Relaxed structures from a DFT study of interstitial H in amorphous In-Zn oxide (In:Zn = 1:3)

They can include metastable forms and reference structures, such as a clean host or a free molecule. Learned potentials proposed many of the starting structures, and made any amorphous part.

A periodic cell (HIn18O81Zn54, charge +1), relaxed in HSE06:
154
Lattice="12.4634 0 0 0 12.4634 0 0 0 12.4634" pbc="T T T"
Zn 7.537 10.872 0.031
O 10.497 3.42 0.091
O 10.502 6.961 0.173
O 3.347 3.688 0.35
Zn 7.666 7.73 0.43
Zn 7.22 4.757 0.835
Zn 4.309 2.039 0.86
Zn 11.096 5.063 0.875
Zn 4.08 5.404 0.943
In 10.563 9.079 0.983
O 6.172 11.86 0.953
O 0.734 1.965 1.074
Zn 1.6 3.897 1.243
Zn 2.879 8.188 1.188
O 4.843 8.816 1.195
Zn 0.762 10.438 1.237
Zn 9.984 12.108 1.245
Zn 9.046 2.771 1.288
In 4.319 10.999 1.339
O 0.126 8.442 1.369
O 8.936 10.372 1.399
O 3.245 0.469 1.527
O 2.593 6.39 1.726
O 5.745 5.601 1.947
O 2.477 9.983 1.887
Zn 6.744 0.898 1.988
O 8.772 1.017 2.025
O 5.708 2.499 2.016
O 11.565 11.103 1.964
O 8.695 4.5 2.083
O 7.811 7.567 2.294
O 11.381 5.728 2.707
In 5.727 7.646 2.806
O 10.199 8.297 2.947
Zn 0.342 1.69 2.975
In 9.3 6.22 2.991
Zn 5.502 4.048 3.111
O 1.324 3.429 3.21
In 12.188 7.752 3.417
Zn 3.022 0.473 3.54
In 8.55 9.496 3.455
Zn 2.942 6.435 3.635
O 4.092 11.297 3.591
O 6.497 9.516 3.656
O 11.055 1.136 3.869
Zn 0.197 4.824 3.891
O 6.775 0.558 4.028
O 3.878 8.176 4.026
In 11.626 11.459 4.01
In 8.873 0.741 4.126
O 3.866 4.799 4.109
In 2.639 9.853 4.055
O 1.139 0.283 4.167
O 0.492 9.641 4.183
Zn 5.901 11.308 4.246
O 1.18 6.505 4.401
O 9.388 11.207 4.465
Zn 2.702 3.362 4.649
O 6.202 3.683 4.928
O 6.084 6.932 4.872
O 3.703 1.624 5.023
Zn 5.677 1.809 4.997
O 8.809 5.583 4.962
O 11.328 7.261 5.334
Zn 5.454 8.8 5.354
Zn 10.91 2.301 5.452
Zn 7.994 3.89 5.526
O 11.737 4.059 5.461
Zn 5.147 5.334 5.463
O 8.985 2.199 5.64
O 8.711 8.745 5.707
Zn 10.566 5.517 5.782
Zn 7.75 7.031 5.832
O 6.221 10.712 6.047
Zn 0.644 0.541 6.055
O 11.829 11.492 6.126
Zn 0.651 6.996 6.22
Zn 0.452 9.908 6.195
O 2.406 10.048 6.223
O 2.137 3.382 6.533
In 8.194 10.572 6.691
In 10.346 8.193 7.023
O 5.64 1.702 7.069
O 11.827 1.696 7.134
Zn 0.245 3.45 7.066
In 3.4 1.542 7.207
O 4.795 8.627 7.193
O 4.692 5.249 7.375
Zn 2.924 8.483 7.352
O 12.387 8.539 7.387
O 7.757 3.778 7.587
O 10.315 6.168 7.589
O 2.025 6.776 7.588
O 8.717 12.458 7.631
O 1.691 0.45 7.713
H 5.867 1.002 7.702
Zn 8.639 1.964 7.747
O 7.378 6.784 7.728
Zn 10.687 11.897 7.668
Zn 5.32 10.485 7.773
Zn 5.423 6.958 7.938
O 9.932 10.027 7.964
Zn 2.459 11.132 7.976
In 2.635 4.786 8.079
In 5.754 3.591 8.192
Zn 8.622 5.42 8.354
O 4.181 11.914 8.396
O 7.105 10.159 8.578
O 3.762 2.943 8.678
O 0.429 4.365 8.732
Zn 0.256 1.208 8.982
Zn 0.832 8.126 9.033
Zn 11.439 5.624 9.114
O 2.146 9.551 9.073
Zn 7.357 8.299 9.176
Zn 7.517 11.953 9.285
O 11.402 12.272 9.459
O 8.891 2.075 9.737
O 9.158 7.934 9.721
O 6.248 0.78 9.826
O 5.666 7.536 9.796
O 9.725 5.044 9.944
O 12.383 6.962 10.146
In 9.685 9.838 10.066
O 2.701 4.886 10.198
O 5.803 3.942 10.253
Zn 4.601 12.346 10.328
Zn 9.796 0.595 10.486
O 0.725 2.038 10.721
Zn 3.871 3.28 10.713
Zn 0.925 4.063 10.652
Zn 6.924 2.234 10.79
Zn 6.019 5.803 10.801
O 8.642 11.461 10.832
Zn 9.258 3.554 11.001
Zn 2.908 6.522 11.031
Zn 2.384 9.989 10.958
Zn 9.398 6.59 11.073
Zn 11.923 11.498 11.223
O 3.791 1.367 11.38
O 4.204 10.584 11.448
In 5.177 8.669 11.543
O 11.153 9.732 11.52
O 2.129 8.128 11.719
O 7.196 9.121 11.727
O 7.62 6.099 11.889
O 4.595 6.584 11.915
O 1.268 11.363 11.914
O 10.816 0.412 12.14
Zn 11.788 2.082 12.208
In 0.204 7.157 12.16
In 1.971 0.866 12.257
O 7.73 3.104 12.253
O 0.486 5.007 12.398

A periodic cell (HIn18O81Zn54, charge +1), relaxed in r2SCAN:
154
Lattice="12.4634 0 0 0 12.4634 0 0 0 12.4634" pbc="T T T"
O 10.486 6.979 0.196
O 10.453 3.485 0.252
O 3.311 3.697 0.337
Zn 7.723 7.785 0.392
Zn 4.259 2.024 0.81
Zn 11.234 5.098 0.888
Zn 4.022 5.418 0.907
O 6.138 11.886 0.885
Zn 7.143 4.82 0.985
In 10.574 9.133 0.965
O 0.677 1.998 1.081
Zn 2.883 8.189 1.199
O 4.85 8.818 1.183
Zn 0.771 10.46 1.233
Zn 9.995 12.111 1.177
Zn 1.599 3.885 1.277
In 4.306 11.002 1.345
Zn 9.012 2.786 1.395
O 0.139 8.467 1.364
O 8.912 10.406 1.39
O 3.197 0.469 1.53
O 2.579 6.406 1.764
O 8.715 0.977 1.917
O 2.473 9.977 1.892
O 11.56 11.107 1.946
Zn 6.669 0.897 1.964
O 5.616 2.483 2.009
O 5.664 5.623 1.97
O 7.814 7.561 2.253
O 8.529 4.382 2.439
O 11.429 5.739 2.709
In 5.714 7.656 2.812
In 9.378 6.302 2.912
O 10.229 8.345 2.942
Zn 0.323 1.712 2.986
Zn 5.283 4.02 3.065
O 1.334 3.427 3.223
In 12.22 7.772 3.446
Zn 3.038 0.518 3.549
In 8.541 9.486 3.465
O 6.485 9.526 3.648
O 4.088 11.322 3.592
Zn 2.951 6.442 3.681
O 11.031 1.111 3.828
O 6.737 0.556 3.984
In 8.857 0.659 3.99
Zn 0.228 4.812 3.964
In 11.671 11.471 4.012
O 3.876 8.19 4.058
In 2.64 9.877 4.085
O 1.151 0.303 4.153
O 3.838 4.798 4.17
O 0.497 9.658 4.212
Zn 5.881 11.315 4.273
Zn 8.116 3.939 4.385
O 1.184 6.506 4.437
O 9.369 11.176 4.522
Zn 2.693 3.331 4.718
O 6.267 3.736 4.771
O 8.847 5.688 4.862
O 6.082 6.932 4.873
Zn 5.686 1.886 4.988
O 3.703 1.604 5.093
O 8.863 2.314 5.285
O 11.617 4.019 5.406
O 11.334 7.281 5.374
Zn 5.466 8.785 5.386
Zn 10.817 2.249 5.454
Zn 5.223 5.289 5.476
O 8.695 8.721 5.738
Zn 10.537 5.528 5.775
Zn 7.751 6.993 5.834
Zn 0.749 0.583 6.055
O 6.198 10.678 6.059
O 11.881 11.535 6.124
Zn 0.428 9.909 6.249
Zn 0.639 6.988 6.267
O 2.404 10.046 6.262
O 1.943 3.654 6.432
In 8.221 10.607 6.646
O 5.873 1.746 6.97
Zn 7.918 1.822 6.98
Zn 0.138 3.487 7.048
O 11.818 1.663 7.08
In 10.314 8.186 7.116
O 4.83 8.587 7.245
In 3.791 1.215 7.327
Zn 2.948 8.468 7.349
O 4.741 5.188 7.384
O 12.367 8.547 7.446
O 8.654 0.1 7.542
O 10.303 6.112 7.602
O 2.021 6.792 7.639
Zn 10.686 12.06 7.599
O 1.777 0.48 7.717
O 7.397 6.691 7.723
Zn 5.362 10.439 7.817
O 9.961 10.148 7.912
O 7.866 3.512 7.999
In 2.653 4.741 8.024
Zn 5.432 6.887 7.966
Zn 2.396 11.116 8.025
In 5.78 3.493 8.241
Zn 8.63 5.28 8.313
O 4.195 11.835 8.462
O 3.753 2.851 8.622
O 7.169 10.19 8.597
O 0.361 4.301 8.768
Zn 0.325 1.265 8.948
Zn 0.862 8.08 9.047
Zn 11.424 5.587 9.134
Zn 7.392 8.268 9.087
O 2.158 9.531 9.094
H 8.644 2.623 9.214
Zn 7.46 12.083 9.219
O 11.392 12.37 9.423
O 9.234 7.982 9.591
O 5.755 7.501 9.809
O 6.237 0.8 10.032
O 9.71 5.085 10.001
In 9.606 9.936 10.004
O 8.828 2.223 10.106
O 2.705 4.866 10.151
O 12.36 6.948 10.157
O 5.746 3.921 10.334
Zn 9.826 0.646 10.449
Zn 4.634 12.296 10.446
Zn 0.923 4.066 10.646
O 0.697 2.05 10.736
Zn 3.829 3.248 10.675
Zn 6.064 5.768 10.849
O 8.611 11.578 10.791
Zn 6.818 2.277 11.011
Zn 2.928 6.513 10.965
Zn 9.447 6.712 11.025
Zn 2.382 9.981 10.967
Zn 11.918 11.516 11.158
Zn 9.128 3.838 11.268
O 3.737 1.359 11.377
In 5.213 8.661 11.531
O 11.093 9.78 11.475
O 4.202 10.572 11.457
O 2.166 8.111 11.71
O 7.255 9.162 11.68
O 4.598 6.575 11.896
O 1.245 11.342 11.898
O 7.681 6.078 11.951
O 10.842 0.449 12.114
Zn 11.734 2.158 12.205
In 0.234 7.182 12.16
In 1.902 0.871 12.261
O 7.65 3.214 12.437
O 0.527 5.01 12.39
Zn 7.542 10.937 12.449

A periodic cell (HIn18O81Zn54, charge +1), relaxed in HSE06:
154
Lattice="12.4634 0 0 0 12.4634 0 0 0 12.4634" pbc="T T T"
O 10.497 6.987 0.198
O 10.466 3.482 0.255
O 3.317 3.701 0.346
Zn 7.691 7.785 0.408
Zn 4.244 2.029 0.83
Zn 11.236 5.108 0.885
Zn 4.035 5.422 0.92
O 6.136 11.861 0.911
Zn 7.167 4.825 0.993
In 10.585 9.128 0.965
O 0.697 1.996 1.079
Zn 2.883 8.18 1.192
O 4.847 8.804 1.193
Zn 0.775 10.455 1.235
Zn 9.999 12.106 1.185
Zn 1.603 3.898 1.276
In 4.303 10.992 1.35
Zn 9.013 2.788 1.388
O 0.136 8.46 1.36
O 8.929 10.388 1.37
O 3.202 0.456 1.528
O 2.582 6.399 1.763
O 8.722 0.978 1.933
O 2.479 9.971 1.892
Zn 6.671 0.884 1.978
O 5.615 2.469 2.021
O 5.676 5.628 1.978
O 11.568 11.11 1.952
O 7.82 7.551 2.264
O 8.543 4.385 2.447
O 11.409 5.746 2.71
In 5.727 7.659 2.821
In 9.375 6.306 2.932
O 10.227 8.346 2.935
Zn 0.331 1.721 2.987
Zn 5.304 4.022 3.067
O 1.324 3.441 3.227
In 12.211 7.776 3.437
In 8.553 9.498 3.45
Zn 3.039 0.499 3.563
O 6.51 9.524 3.63
O 4.086 11.305 3.595
Zn 2.948 6.434 3.674
O 11.035 1.116 3.832
O 6.748 0.547 3.999
In 8.864 0.656 3.994
Zn 0.209 4.821 3.968
In 11.673 11.484 4.006
O 3.881 8.189 4.051
In 2.643 9.861 4.073
O 1.15 0.306 4.151
O 3.846 4.797 4.165
O 0.505 9.66 4.19
Zn 5.891 11.302 4.258
Zn 8.12 3.935 4.391
O 1.177 6.523 4.417
O 9.393 11.179 4.478
Zn 2.692 3.342 4.726
O 6.271 3.734 4.778
O 8.838 5.693 4.867
O 6.083 6.942 4.878
Zn 5.687 1.883 4.993
O 3.699 1.608 5.109
O 8.864 2.299 5.288
O 11.601 4.032 5.414
O 11.336 7.273 5.352
Zn 5.451 8.781 5.384
Zn 10.82 2.256 5.455
Zn 5.224 5.292 5.469
O 8.703 8.737 5.73
Zn 10.521 5.535 5.786
Zn 7.751 7.007 5.843
O 6.201 10.655 6.044
Zn 0.745 0.58 6.058
O 11.875 11.535 6.113
Zn 0.654 6.984 6.249
Zn 0.441 9.919 6.215
O 2.408 10.052 6.246
O 1.928 3.735 6.42
In 8.199 10.581 6.671
O 5.875 1.751 6.978
Zn 7.92 1.814 6.99
O 11.838 1.679 7.075
Zn 0.139 3.506 7.051
In 10.334 8.2 7.054
O 4.812 8.586 7.244
In 3.803 1.215 7.33
O 4.747 5.197 7.384
Zn 2.935 8.485 7.363
O 12.372 8.55 7.402
O 8.652 0.071 7.531
O 10.287 6.156 7.601
O 2.02 6.8 7.643
Zn 10.678 12.027 7.598
O 1.793 0.49 7.708
O 7.398 6.711 7.733
Zn 5.35 10.435 7.798
O 9.955 10.114 7.916
O 7.859 3.514 8.005
In 2.663 4.759 8.02
Zn 5.442 6.901 7.966
Zn 2.409 11.127 8.011
In 5.78 3.508 8.221
Zn 8.624 5.294 8.321
O 4.202 11.846 8.454
O 3.762 2.86 8.592
O 7.147 10.185 8.585
O 0.331 4.317 8.774
Zn 0.318 1.257 8.942
Zn 0.84 8.096 9.022
Zn 11.406 5.615 9.135
Zn 7.38 8.282 9.134
O 2.132 9.553 9.09
H 8.648 2.618 9.212
Zn 7.466 12.047 9.236
O 11.392 12.354 9.416
O 9.197 7.995 9.67
O 5.73 7.503 9.819
O 9.7 5.086 10.004
In 9.67 9.917 10.007
O 6.262 0.757 10.083
O 8.838 2.211 10.093
O 2.699 4.854 10.135
O 12.343 6.981 10.153
O 5.745 3.919 10.314
Zn 9.821 0.622 10.445
Zn 4.631 12.294 10.455
Zn 0.915 4.059 10.632
O 0.696 2.042 10.737
Zn 3.832 3.242 10.656
O 8.638 11.532 10.78
Zn 6.056 5.77 10.852
Zn 6.825 2.29 10.991
Zn 2.919 6.491 10.976
Zn 2.37 9.975 10.969
Zn 9.428 6.692 11.052
Zn 11.925 11.534 11.175
Zn 9.156 3.809 11.261
O 3.728 1.362 11.375
In 5.187 8.651 11.542
O 11.126 9.784 11.488
O 4.19 10.554 11.463
O 2.153 8.1 11.704
O 7.202 9.152 11.702
O 4.586 6.573 11.896
O 1.252 11.359 11.905
O 7.665 6.084 11.963
O 10.83 0.454 12.113
In 0.221 7.193 12.146
Zn 11.745 2.147 12.219
In 1.912 0.873 12.265
O 7.661 3.217 12.429
O 0.524 5.029 12.38
Zn 7.535 10.918 12.449

A periodic cell (HIn18O81Zn54, charge +1), relaxed in r2SCAN:
154
Lattice="12.4634 0 0 0 12.4634 0 0 0 12.4634" pbc="T T T"
O 10.422 3.454 0.107
Zn 7.518 10.844 0.136
O 10.434 6.939 0.253
Zn 7.657 7.759 0.335
O 3.323 3.67 0.375
Zn 4.315 2.008 0.806
Zn 7.13 4.725 0.874
Zn 11.234 4.999 0.866
Zn 4.046 5.392 0.936
In 10.593 9.165 0.981
O 6.168 11.853 1.043
O 0.633 2.009 1.119
Zn 2.835 8.169 1.24
O 4.809 8.773 1.204
Zn 9.019 2.737 1.307
Zn 1.613 3.901 1.311
Zn 0.777 10.478 1.261
Zn 9.967 12.161 1.321
O 0.151 8.463 1.377
O 8.939 10.406 1.424
In 4.305 10.985 1.385
O 3.23 0.49 1.567
O 2.579 6.367 1.776
O 5.733 2.504 1.925
O 2.469 9.975 1.92
O 5.708 5.571 1.965
O 11.579 11.141 1.962
Zn 6.752 0.891 2.088
O 8.77 1.033 2.145
O 7.817 7.613 2.201
O 8.571 4.422 2.281
O 11.471 5.705 2.671
In 9.425 6.348 2.735
In 5.732 7.63 2.793
O 10.254 8.356 2.934
Zn 0.327 1.717 3.034
Zn 5.253 3.948 3.05
O 1.357 3.417 3.256
In 12.241 7.768 3.44
In 8.546 9.483 3.473
Zn 3.079 0.534 3.607
O 4.095 11.321 3.626
Zn 2.961 6.432 3.691
O 6.481 9.524 3.655
O 11.036 1.132 3.962
Zn 0.258 4.821 3.974
In 11.66 11.466 4.039
O 6.779 0.579 4.112
Zn 8.004 4.133 4.139
O 3.842 4.771 4.144
O 3.875 8.182 4.054
In 2.644 9.873 4.11
O 1.185 0.326 4.177
O 0.507 9.658 4.218
In 8.872 0.682 4.323
Zn 5.9 11.324 4.277
O 9.466 11.151 4.422
O 1.2 6.519 4.452
O 8.844 5.804 4.715
Zn 2.721 3.305 4.756
O 6.264 3.717 4.767
O 6.086 6.926 4.848
O 3.769 1.605 5.177
Zn 5.796 1.872 5.211
O 8.951 2.686 5.215
Zn 5.218 5.296 5.436
O 11.347 7.307 5.353
Zn 5.455 8.784 5.356
Zn 10.91 2.328 5.495
O 11.657 4.106 5.456
Zn 10.477 5.565 5.696
O 8.668 8.782 5.734
Zn 7.758 7.027 5.803
Zn 0.78 0.59 6.077
H 8.485 2.946 6.061
O 6.184 10.687 6.073
O 11.943 11.53 6.145
Zn 0.438 9.88 6.249
Zn 0.619 6.974 6.279
O 2.408 10.037 6.287
O 1.939 3.713 6.431
In 8.186 10.656 6.692
O 8.881 0.231 6.885
In 10.302 8.217 7.041
O 11.861 1.69 7.12
Zn 0.156 3.529 7.093
O 5.924 1.635 7.172
O 4.802 8.579 7.206
O 4.718 5.233 7.342
In 3.808 1.177 7.402
Zn 2.928 8.452 7.371
O 12.333 8.555 7.469
O 7.833 3.609 7.569
O 10.281 6.15 7.551
Zn 10.706 12.087 7.553
O 7.416 6.734 7.704
O 1.982 6.796 7.673
O 1.775 0.471 7.762
Zn 5.295 10.418 7.783
Zn 8.043 1.658 7.94
Zn 5.459 6.915 7.937
O 9.922 10.164 7.922
In 2.654 4.759 8.041
In 5.793 3.553 8.12
Zn 2.333 11.095 8.056
Zn 8.623 5.257 8.232
O 4.146 11.778 8.514
O 3.76 2.882 8.594
O 7.106 10.125 8.596
O 0.341 4.337 8.805
Zn 0.279 1.232 8.975
Zn 11.375 5.609 9.103
Zn 0.83 8.056 9.065
O 2.123 9.51 9.129
Zn 7.417 8.228 9.176
O 11.325 12.326 9.444
O 9.226 7.951 9.723
O 8.641 1.96 9.825
O 5.724 7.483 9.799
Zn 7.149 11.581 9.779
O 9.659 5.014 9.928
In 9.822 9.866 10.006
O 6.159 0.583 10.228
O 5.789 3.87 10.237
O 2.701 4.827 10.17
O 12.287 6.953 10.173
Zn 9.705 0.573 10.514
Zn 4.445 12.242 10.486
Zn 3.85 3.226 10.633
Zn 0.902 4.039 10.658
O 0.676 2.02 10.754
Zn 6.026 5.727 10.793
Zn 6.822 2.186 10.914
O 8.686 11.373 10.914
Zn 9.146 3.546 10.98
Zn 2.864 6.457 11.025
Zn 2.306 9.957 11.009
Zn 9.407 6.565 11.072
Zn 11.91 11.571 11.223
O 3.695 1.37 11.377
In 5.113 8.602 11.544
O 11.252 9.737 11.509
O 4.131 10.536 11.524
O 2.136 8.078 11.738
O 7.12 9.17 11.691
O 7.616 6.061 11.915
O 4.575 6.512 11.882
O 1.243 11.379 11.936
O 10.758 0.432 12.162
Zn 11.72 2.11 12.201
In 0.175 7.175 12.174
In 1.899 0.902 12.332
O 7.704 3.131 12.309
O 0.536 5.003 12.392

A periodic cell (HIn18O81Zn54, charge +1), relaxed in HSE06:
154
Lattice="12.4634 0 0 0 12.4634 0 0 0 12.4634" pbc="T T T"
O 10.433 3.455 0.108
O 10.444 6.946 0.248
Zn 7.512 10.825 0.165
Zn 7.644 7.755 0.348
O 3.325 3.683 0.384
Zn 4.28 2.017 0.824
Zn 7.148 4.741 0.891
Zn 11.229 5.019 0.858
Zn 4.06 5.402 0.946
In 10.6 9.153 0.986
O 0.654 2.01 1.112
O 6.157 11.825 1.07
Zn 2.844 8.159 1.227
O 4.815 8.762 1.212
Zn 9.015 2.752 1.294
Zn 1.616 3.921 1.306
Zn 0.782 10.467 1.258
Zn 9.983 12.146 1.302
O 0.143 8.453 1.372
O 8.958 10.389 1.421
In 4.296 10.974 1.388
O 3.223 0.472 1.559
O 2.583 6.363 1.775
O 5.708 2.49 1.939
O 2.476 9.963 1.919
O 5.715 5.583 1.978
O 11.591 11.141 1.968
Zn 6.733 0.888 2.079
O 8.765 1.028 2.104
O 7.826 7.604 2.211
O 8.581 4.426 2.299
O 11.448 5.714 2.673
In 9.42 6.351 2.768
In 5.748 7.64 2.805
O 10.251 8.355 2.935
Zn 0.336 1.73 3.028
Zn 5.273 3.957 3.055
O 1.346 3.434 3.255
In 12.235 7.771 3.432
In 8.564 9.495 3.476
Zn 3.075 0.514 3.617
O 6.51 9.523 3.649
O 4.092 11.305 3.63
Zn 2.959 6.424 3.685
O 11.032 1.14 3.951
Zn 0.236 4.827 3.977
In 11.671 11.482 4.031
O 6.791 0.57 4.11
O 3.853 4.775 4.146
O 3.883 8.179 4.051
In 2.652 9.854 4.098
O 1.175 0.333 4.173
In 8.88 0.677 4.238
Zn 8.019 4.13 4.161
O 0.519 9.66 4.195
Zn 5.907 11.313 4.272
O 1.193 6.532 4.431
O 9.485 11.172 4.384
O 8.84 5.805 4.733
Zn 2.719 3.322 4.762
O 6.272 3.716 4.77
O 6.093 6.939 4.855
O 3.76 1.61 5.181
Zn 5.798 1.867 5.209
O 8.936 2.634 5.212
O 11.351 7.301 5.336
Zn 5.226 5.3 5.434
Zn 5.449 8.783 5.361
Zn 10.9 2.318 5.501
O 11.63 4.102 5.452
Zn 10.476 5.572 5.713
O 8.684 8.809 5.735
Zn 7.764 7.049 5.81
H 8.462 2.887 6.046
Zn 0.772 0.588 6.08
O 6.195 10.67 6.067
O 11.934 11.528 6.133
Zn 0.454 9.893 6.216
Zn 0.64 6.972 6.261
O 2.416 10.043 6.27
O 1.921 3.804 6.412
In 8.173 10.645 6.734
O 8.875 0.181 6.988
In 10.328 8.231 6.998
O 11.882 1.708 7.11
Zn 0.157 3.548 7.087
O 5.911 1.644 7.172
O 4.793 8.582 7.212
O 4.729 5.235 7.343
In 3.815 1.181 7.398
Zn 2.922 8.472 7.384
O 12.349 8.556 7.421
O 7.827 3.604 7.582
O 10.267 6.189 7.553
Zn 10.706 12.036 7.57
O 1.791 0.48 7.749
O 7.411 6.747 7.706
O 1.989 6.806 7.674
Zn 5.296 10.422 7.774
Zn 5.458 6.923 7.939
Zn 8.062 1.665 7.964
In 2.666 4.778 8.031
O 9.922 10.114 7.95
Zn 2.353 11.105 8.041
In 5.79 3.554 8.108
Zn 8.615 5.268 8.233
O 4.156 11.793 8.508
O 3.756 2.892 8.561
O 7.094 10.128 8.602
O 0.31 4.352 8.803
Zn 0.281 1.231 8.967
Zn 0.814 8.07 9.039
Zn 11.357 5.63 9.107
O 2.104 9.531 9.123
Zn 7.401 8.229 9.182
O 11.346 12.316 9.44
O 8.653 1.949 9.85
O 5.707 7.483 9.808
O 9.179 7.952 9.794
Zn 7.168 11.568 9.804
O 9.648 5.012 9.927
In 9.827 9.833 10.029
O 2.693 4.82 10.149
O 5.782 3.865 10.218
O 12.267 6.99 10.164
O 6.173 0.558 10.281
Zn 9.718 0.544 10.506
Zn 4.448 12.244 10.494
Zn 3.845 3.217 10.605
Zn 0.894 4.038 10.641
O 0.676 2.02 10.751
Zn 6.019 5.726 10.796
Zn 6.828 2.195 10.909
O 8.708 11.347 10.918
Zn 9.159 3.535 10.982
Zn 2.862 6.436 11.035
Zn 2.305 9.947 11.007
Zn 9.393 6.543 11.089
Zn 11.915 11.565 11.223
O 3.675 1.373 11.372
O 11.251 9.738 11.522
O 4.128 10.516 11.523
In 5.109 8.596 11.553
O 2.123 8.066 11.731
O 7.094 9.169 11.717
O 7.601 6.063 11.925
O 4.569 6.518 11.882
O 1.248 11.383 11.937
O 10.771 0.432 12.156
Zn 11.73 2.109 12.211
In 0.164 7.187 12.155
In 1.897 0.897 12.327
O 7.701 3.146 12.311
O 0.529 5.026 12.378

A periodic cell (HIn18O81Zn54, charge -1), relaxed in r2SCAN:
154
Lattice="12.4634 0 0 0 12.4634 0 0 0 12.4634" pbc="T T T"
O 10.485 3.419 0.084
O 10.411 6.966 0.2
O 3.354 3.557 0.382
Zn 7.743 7.644 0.431
Zn 7.107 4.597 0.834
Zn 11.046 5.059 0.905
O 6.196 11.858 0.894
O 0.799 1.994 0.989
Zn 4.066 5.361 0.965
In 10.688 9.153 1.037
Zn 1.545 3.972 1.226
O 4.733 8.728 1.244
Zn 9.925 12.094 1.25
O 3.414 0.475 1.268
Zn 9.031 2.764 1.267
Zn 2.557 8.197 1.267
O 0.183 8.28 1.439
O 8.911 10.351 1.384
In 4.358 10.919 1.379
Zn 0.926 11.159 1.495
Zn 4.191 2.244 1.621
O 2.555 6.329 1.708
O 6.013 2.77 1.833
Zn 6.7 0.959 1.899
O 5.73 5.614 1.944
O 2.423 10.015 1.896
O 11.472 11.024 1.934
O 8.754 1.016 2.012
O 8.667 4.494 2.041
O 7.781 7.583 2.313
O 11.338 5.681 2.74
In 5.681 7.637 2.801
Zn 0.342 1.69 2.889
In 9.267 6.215 2.978
O 10.186 8.306 2.963
O 1.237 3.45 3.14
Zn 5.559 4.094 3.195
O 1.094 12.316 3.164
Zn 2.914 0.475 3.339
In 12.16 7.712 3.445
In 8.508 9.492 3.426
Zn 2.909 6.486 3.63
O 6.436 9.59 3.606
O 4.052 11.352 3.603
O 3.892 2.05 3.793
O 11.097 1.11 3.871
O 6.69 0.657 3.972
Zn 0.164 4.791 3.967
In 11.663 11.474 4.013
In 8.811 0.759 4.114
O 3.883 4.9 4.058
O 3.808 8.231 4.08
In 2.562 9.918 4.076
O 0.421 9.619 4.276
Zn 5.871 11.394 4.258
O 1.161 6.492 4.415
O 9.346 11.221 4.529
Zn 2.69 3.411 4.584
O 6.06 6.987 4.859
Zn 5.448 1.844 5.047
O 6.161 3.733 5.02
O 8.749 5.578 4.95
H 1.744 1.335 5.209
Zn 5.423 8.855 5.323
O 11.616 3.976 5.441
O 11.303 7.19 5.365
Zn 10.958 2.16 5.515
Zn 7.989 3.86 5.508
Zn 5.072 5.42 5.468
O 9.002 2.182 5.642
O 8.687 8.729 5.667
Zn 10.503 5.452 5.781
Zn 7.715 7.028 5.835
O 6.207 10.72 6.037
O 12.013 11.664 6.139
Zn 0.641 6.969 6.236
Zn 0.885 0.688 6.333
O 1.967 3.96 6.274
Zn 0.407 9.936 6.274
O 2.377 10.088 6.292
In 8.233 10.603 6.615
O 5.306 1.678 6.98
Zn 0.274 3.464 7.009
In 10.302 8.151 7.028
O 4.801 8.611 7.179
O 11.836 1.709 7.284
Zn 2.933 8.497 7.342
O 4.67 5.332 7.367
O 12.345 8.531 7.409
O 8.748 0.005 7.62
O 7.736 3.748 7.56
O 10.244 6.118 7.58
Zn 10.74 11.982 7.629
Zn 8.591 1.952 7.724
O 7.399 6.814 7.742
O 1.981 6.865 7.656
Zn 5.387 10.413 7.79
O 10.003 10.076 7.861
In 5.656 3.531 7.958
Zn 5.454 6.978 7.972
O 1.772 0.401 8.088
In 2.591 4.854 8.05
Zn 2.348 11.026 8.122
In 3.812 1.088 8.392
Zn 8.551 5.378 8.351
O 7.187 10.139 8.538
O 3.64 3.098 8.67
O 0.391 4.383 8.707
O 4.175 11.522 8.729
Zn 0.816 8.052 9.044
Zn 0.21 1.195 9.089
Zn 11.383 5.581 9.079
O 2.094 9.472 9.201
Zn 7.532 11.951 9.238
Zn 7.396 8.333 9.279
O 11.353 12.185 9.511
O 8.865 2.037 9.708
O 9.232 7.981 9.701
O 5.708 7.518 9.825
O 6.208 0.648 9.94
O 9.675 5.037 9.932
In 9.857 9.898 9.982
O 5.814 3.878 10.117
O 12.273 6.936 10.133
O 2.645 4.91 10.234
Zn 9.767 0.583 10.511
Zn 0.855 4.112 10.621
O 3.631 1.258 10.714
O 0.653 2.12 10.721
Zn 6.891 2.221 10.715
Zn 3.893 3.341 10.711
Zn 6.044 5.711 10.748
Zn 4.791 12.065 10.711
O 8.654 11.409 10.809
Zn 9.247 3.536 10.976
Zn 9.381 6.601 11.049
Zn 2.844 6.525 11.079
Zn 2.304 10.002 11.073
Zn 11.972 11.515 11.319
O 11.256 9.708 11.517
In 5.146 8.519 11.637
O 4.18 10.457 11.599
O 2.079 8.117 11.745
O 7.165 9.046 11.756
O 7.605 6.019 11.884
O 4.585 6.435 11.874
O 1.319 11.507 11.97
In 2.124 1.052 12.107
In 0.112 7.159 12.142
O 10.79 0.414 12.166
Zn 11.784 2.085 12.225
O 7.76 3.046 12.174
O 0.434 5.014 12.381
Zn 7.557 10.818 12.453
